Relaxed structures from a DFT study of one Pd atom on free-standing graphene with a Stone-Wales defect

They can include metastable forms and reference structures, such as a clean host or a free molecule. Learned potentials proposed many of the starting structures, and made any amorphous part.

A slab (C72Pd), relaxed in r2SCAN+rVV10:
73
Lattice="14.7285 0 0 -7.3642 12.7552 0 0 0 14" pbc="T T F"
C 5.477 8.051 5.606
C 6.71 8.722 5.61
C 4.231 8.771 5.606
C 6.649 10.096 5.638
C 4.195 10.174 5.611
C 5.416 10.807 5.638
C 5.52 6.671 5.813
C 3.015 8.118 5.813
C 7.962 8.095 5.824
C 3.027 10.945 5.825
C 6.771 5.98 5.923
C 7.998 6.681 5.92
C 1.79 8.856 5.924
C 1.784 10.269 5.921
C 4.298 6.017 6.02
C 3.059 6.732 6.021
C 9.133 8.885 6.014
C 7.718 10.904 5.994
C 5.581 12.138 5.994
C 3.125 12.353 6.014
C 9.253 0.321 6.145
C 11.788 0.251 6.127
C 6.797 4.58 6.113
C 9.231 5.987 6.09
C -4.351 8.175 6.145
C 0.565 8.178 6.114
C -5.679 10.335 6.127
C 0.567 10.989 6.091
C 9.287 1.733 6.229
C 8.045 2.452 6.246
C 8.034 3.867 6.178
C 9.266 4.565 6.177
C 10.428 6.734 6.168
C -1.902 8.195 6.247
C -3.145 8.911 6.229
C -0.671 8.893 6.179
C -0.683 10.308 6.177
C 0.615 12.399 6.169
C 6.746 0.358 6.298
C 11.805 1.684 6.335
C 6.796 1.77 6.315
C 10.548 2.414 6.287
C 10.506 3.849 6.288
C 5.568 3.904 6.268
C 4.343 4.642 6.284
C -3.066 6.023 6.298
C 1.846 6.083 6.284
C -1.868 6.772 6.315
C 0.594 6.776 6.269
C -3.186 10.344 6.286
C -1.923 11.025 6.288
C -4.447 11.067 6.335
C 7.027 12.174 6.276
C 5.576 2.496 6.396
C 11.713 4.582 6.364
C -0.629 6.079 6.397
C -1.891 12.436 6.364
C 4.238 0.406 6.515
C 13.039 2.416 6.544
C -1.77 3.875 6.516
C -4.43 12.502 6.543
C 4.339 1.825 6.561
C 3.135 4.001 6.55
C -0.592 4.672 6.562
C 1.895 4.717 6.551
C 0.304 0.529 6.732
C 3.175 2.61 6.707
C 0.67 4.056 6.707
C 1.783 0.612 6.751
C -0.365 1.851 6.752
C 1.963 1.98 6.854
C 0.731 2.692 6.855
Pd 7.036 12.176 8.394

A slab (C72Pd), relaxed in r2SCAN+rVV10:
73
Lattice="14.7285 0 0 -7.3642 12.7552 0 0 0 14" pbc="T T F"
C 6.705 8.732 5.637
C 6.644 10.107 5.633
C 4.19 10.184 5.637
C 5.411 10.819 5.633
C 5.471 8.062 5.667
C 4.226 8.781 5.667
C 7.958 8.109 5.85
C 5.516 6.687 5.901
C 3.013 8.132 5.901
C 3.023 10.958 5.85
C 6.768 5.996 5.997
C 7.995 6.696 5.966
C 1.789 8.871 5.997
C 9.131 8.9 6.022
C 1.781 10.283 5.966
C 7.716 10.919 5.973
C 5.578 12.154 5.973
C 3.122 12.369 6.022
C 11.785 0.267 6.119
C 4.297 6.036 6.134
C 9.229 6.002 6.126
C 3.058 6.751 6.134
C -5.682 10.352 6.118
C 0.563 11.005 6.126
C 9.25 0.337 6.163
C 8.031 3.883 6.231
C 6.795 4.596 6.191
C 9.264 4.58 6.214
C 10.426 6.75 6.194
C -4.353 8.191 6.162
C 0.563 8.194 6.191
C -0.673 8.908 6.231
C -0.686 10.324 6.214
C 7.026 12.193 6.243
C 0.612 12.416 6.195
C 6.743 0.374 6.331
C 9.284 1.748 6.251
C 11.804 1.7 6.334
C 10.546 2.429 6.3
C 8.043 2.467 6.289
C 10.505 3.864 6.311
C -3.067 6.038 6.33
C -1.905 8.211 6.288
C -3.148 8.926 6.25
C -3.19 10.36 6.3
C -1.926 11.041 6.311
C -4.45 11.084 6.333
C 6.794 1.786 6.363
C 5.567 3.921 6.361
C 11.711 4.597 6.391
C 4.342 4.66 6.398
C 1.845 6.102 6.397
C -1.87 6.788 6.363
C 0.592 6.793 6.361
C -1.894 12.453 6.391
C 4.235 0.422 6.545
C 13.037 2.431 6.55
C 5.575 2.512 6.467
C -1.772 3.89 6.545
C -0.632 6.095 6.467
C -4.433 12.518 6.55
C 4.336 1.839 6.622
C -0.595 4.687 6.622
C 0.301 0.545 6.708
C 3.133 4.019 6.658
C 1.893 4.734 6.658
C 1.778 0.625 6.755
C -0.368 1.865 6.755
C 3.172 2.623 6.783
C 0.666 4.07 6.783
C 1.958 1.991 6.898
C 0.726 2.703 6.898
Pd 7.023 12.194 8.367

A slab (C72Pd), relaxed in r2SCAN+rVV10:
73
Lattice="14.7285 0 0 -7.3642 12.7552 0 0 0 14" pbc="T T F"
C 6.705 8.705 5.532
C 6.649 10.08 5.505
C 4.197 10.155 5.531
C 5.416 10.794 5.508
C 5.474 8.034 5.574
C 4.231 8.752 5.573
C 7.959 8.081 5.725
C 3.026 10.927 5.721
C 5.517 6.657 5.796
C 7.994 6.667 5.843
C 3.017 8.1 5.793
C 1.785 10.251 5.837
C 7.726 10.907 5.77
C 5.597 12.142 5.779
C 11.791 0.238 5.947
C 6.768 5.967 5.881
C 1.792 8.838 5.876
C 9.132 8.874 5.874
C -5.682 10.33 5.942
C 3.124 12.338 5.871
C 9.251 0.305 6.012
C 4.298 6.002 6.02
C 9.228 5.974 5.992
C 3.059 6.716 6.017
C -4.353 8.164 6.015
C 0.566 10.973 5.984
C 7.051 12.203 5.972
C 0.614 12.383 6.048
C 9.279 1.717 6.097
C 8.039 2.436 6.139
C 10.537 2.399 6.15
C 8.03 3.852 6.091
C 6.794 4.566 6.063
C 9.263 4.55 6.075
C 10.425 6.723 6.055
C -1.903 8.179 6.141
C 0.566 8.16 6.058
C -3.145 8.896 6.096
C -0.671 8.876 6.088
C -3.187 10.329 6.137
C -0.683 10.292 6.067
C 6.745 0.342 6.181
C 11.787 1.662 6.189
C 6.792 1.754 6.215
C 10.501 3.835 6.169
C 5.566 3.889 6.232
C -3.069 6.012 6.191
C -1.868 6.756 6.221
C 0.594 6.759 6.228
C -1.923 11.009 6.156
C -4.445 11.055 6.16
C -1.891 12.42 6.239
C 5.574 2.479 6.327
C 4.342 4.626 6.277
C 11.708 4.572 6.257
C -0.63 6.061 6.33
C 1.845 6.064 6.27
C 4.239 0.388 6.395
C -1.777 3.875 6.429
C -4.429 12.487 6.383
C 0.322 0.503 6.47
C 4.337 1.805 6.485
C 13.019 2.4 6.472
C 3.134 3.982 6.544
C -0.595 4.653 6.498
C 1.893 4.695 6.539
C 1.779 0.586 6.594
C -0.363 1.797 6.705
C 3.174 2.586 6.67
C 0.667 4.027 6.683
C 1.961 1.949 6.799
C 0.734 2.663 6.844
Pd 13.227 1.852 8.495

A slab (C72Pd), relaxed in r2SCAN+rVV10:
73
Lattice="14.7285 0 0 -7.3642 12.7552 0 0 0 14" pbc="T T F"
C 1.209 0.063 5.604
C -6.81 12.03 6.365
C 1.962 0.529 6.823
C 7.891 10.859 7.145
C -4.338 11.006 7.241
C -4.291 12.45 7.203
C -5.558 10.245 7.297
C 1.843 1.826 7.407
C 4.278 0.375 7.521
C -3.117 10.299 7.452
C 4.285 1.791 7.634
C 0.597 2.539 7.576
C 3.06 2.503 7.644
C 0.593 3.947 7.647
C -4.323 8.153 7.613
C -1.881 8.171 7.642
C -3.109 8.877 7.562
C 9.178 8.852 7.554
C 6.69 10.231 7.56
C -1.882 11 7.566
C -1.869 12.414 7.623
C 6.724 0.364 7.738
C -0.641 4.634 7.717
C 1.822 4.637 7.704
C -3.095 6.036 7.73
C -0.646 6.05 7.714
C 1.811 6.043 7.746
C 10.407 6.739 7.715
C -1.876 6.754 7.699
C 0.579 6.751 7.718
C 7.951 8.143 7.674
C 0.573 8.165 7.712
C 6.712 8.836 7.711
C -0.653 8.874 7.662
C 1.8 8.867 7.749
C -0.657 10.29 7.656
C 0.571 10.992 7.735
C 5.457 10.958 7.738
C 9.179 0.357 7.835
C 6.733 1.779 7.788
C 5.507 2.491 7.762
C 7.963 2.483 7.847
C -1.861 3.918 7.774
C 3.047 3.917 7.755
C 5.503 3.904 7.83
C 10.419 3.902 7.843
C 4.272 4.614 7.821
C 9.19 4.608 7.833
C 11.637 4.618 7.786
C 4.265 6.029 7.83
C 6.727 6.026 7.835
C 9.185 6.025 7.775
C 3.038 6.74 7.794
C 5.493 6.73 7.836
C 7.955 6.73 7.772
C 5.482 8.139 7.802
C 3.028 8.151 7.78
C 4.251 8.846 7.773
C 1.795 10.28 7.768
C 4.236 10.257 7.758
C 3.024 10.983 7.804
C 0.583 12.408 7.77
C 11.645 0.34 7.941
C 9.19 1.772 7.869
C 11.653 1.773 7.942
C -0.594 1.875 7.86
C 10.429 2.477 7.894
C 12.884 2.497 7.87
C 7.961 3.901 7.854
C 6.732 4.609 7.854
C 3.039 12.397 7.851
C 5.449 12.33 7.982
Pd 14.632 0.099 8.396

A slab (C72Pd), relaxed in r2SCAN+rVV10:
73
Lattice="14.7285 0 0 -7.3642 12.7552 0 0 0 14" pbc="T T F"
C 1.425 0.019 5.747
Pd 14.014 0.448 6.19
C -6.499 12.129 6.8
C 1.989 0.383 7.219
C -0.697 1.933 7.405
C 5.307 12.386 7.358
C 7.995 10.888 7.472
C 1.827 1.778 7.589
C 0.575 2.5 7.613
C 6.727 10.284 7.638
C 5.457 11.007 7.616
C -4.248 12.395 7.709
C 11.56 0.363 7.77
C 12.823 2.518 7.776
C -5.526 10.245 7.79
C -4.291 10.982 7.823
C 11.586 1.793 7.858
C 3.029 2.48 7.898
C 0.578 3.905 7.926
C 6.719 8.88 7.922
C 4.255 10.29 7.932
C 4.286 0.355 8.001
C 4.264 1.778 8.007
C -1.887 3.918 8.023
C 3.03 3.899 8.027
C -0.649 4.609 8.045
C 1.804 4.61 8.038
C 5.492 8.167 8.03
C 7.944 8.165 8.039
C 4.261 8.873 8.044
C 9.183 8.854 8.028
C 3.005 12.409 8.046
C 5.481 2.488 8.146
C 10.391 2.489 8.097
C 4.255 4.611 8.121
C 1.807 6.026 8.141
C 4.26 6.034 8.139
C 3.035 6.74 8.15
C 5.488 6.749 8.123
C 3.039 8.16 8.146
C -3.09 10.278 8.074
C 3.028 10.992 8.06
C 6.716 0.362 8.241
C 9.155 0.366 8.189
C 6.711 1.779 8.222
C 9.158 1.779 8.188
C 7.935 2.49 8.233
C 5.483 3.906 8.158
C 7.936 3.91 8.224
C 10.391 3.912 8.169
C 6.711 4.617 8.199
C 9.165 4.619 8.221
C 11.618 4.618 8.155
C -3.104 6.032 8.218
C -0.645 6.026 8.176
C 6.714 6.038 8.162
C 9.166 6.036 8.209
C -1.873 6.736 8.225
C 0.58 6.734 8.19
C 7.939 6.747 8.155
C 10.398 6.739 8.215
C -4.323 8.152 8.156
C -1.871 8.153 8.236
C 0.582 8.153 8.232
C -3.096 8.861 8.168
C -0.642 8.861 8.248
C 1.809 8.865 8.198
C -0.642 10.277 8.248
C 1.808 10.28 8.194
C -1.866 10.987 8.175
C -1.865 12.402 8.17
C 0.581 10.988 8.251
C 0.573 12.407 8.253

A slab (C72Pd), relaxed in r2SCAN+rVV10:
73
Lattice="14.7285 0 0 -7.3642 12.7552 0 0 0 14" pbc="T T F"
C 8.059 11.51 5.745
Pd 13.982 0.394 6.191
C -6.387 12.318 6.796
C 8.029 10.84 7.217
C -0.705 1.965 7.359
C 5.347 12.391 7.412
C 1.935 0.387 7.465
C 1.825 1.787 7.629
C 0.564 2.525 7.612
C 6.742 10.284 7.592
C 5.491 11.007 7.62
C -5.491 10.236 7.706
C 11.6 0.39 7.781
C 12.834 2.561 7.772
C -4.288 10.98 7.818
C -4.267 12.417 7.781
C 11.609 1.825 7.86
C 3.038 2.496 7.904
C 0.585 3.925 7.929
C 6.735 8.892 7.896
C 4.276 10.302 7.934
C 4.293 0.375 8.012
C 4.27 1.793 8.016
C -1.875 3.947 8.047
C 3.042 3.916 8.012
C 1.815 4.628 8.035
C 5.507 8.181 8.024
C 7.961 8.172 8.001
C 4.278 8.887 8.042
C 9.204 8.865 7.998
C 3.032 12.43 8.027
C 9.178 0.385 8.15
C 5.495 2.506 8.126
C 10.408 2.511 8.09
C 5.497 3.921 8.132
C -0.637 4.636 8.061
C 4.268 4.627 8.099
C 1.821 6.043 8.143
C 4.273 6.049 8.123
C 6.728 6.053 8.137
C 3.049 6.756 8.144
C 5.503 6.764 8.107
C 7.954 6.764 8.131
C 3.053 8.177 8.144
C -3.078 10.292 8.072
C 3.052 11.012 8.053
C -1.853 12.422 8.142
C 6.731 0.38 8.198
C 6.724 1.799 8.184
C 9.175 1.799 8.157
C 7.951 2.508 8.197
C 7.95 3.927 8.198
C 10.406 3.934 8.179
C 6.725 4.634 8.17
C 9.18 4.638 8.216
C 11.629 4.643 8.187
C -0.63 6.049 8.197
C 9.183 6.053 8.209
C 0.596 6.756 8.202
C 10.413 6.757 8.237
C -4.305 8.169 8.169
C 0.599 8.174 8.239
C -3.08 8.877 8.177
C 1.827 8.885 8.197
C -0.628 10.299 8.237
C 1.827 10.301 8.183
C -1.854 11.006 8.164
C 0.598 11.009 8.227
C 0.592 12.427 8.211
C -3.09 6.054 8.252
C -1.857 6.758 8.255
C -1.854 8.172 8.253
C -0.627 8.881 8.253
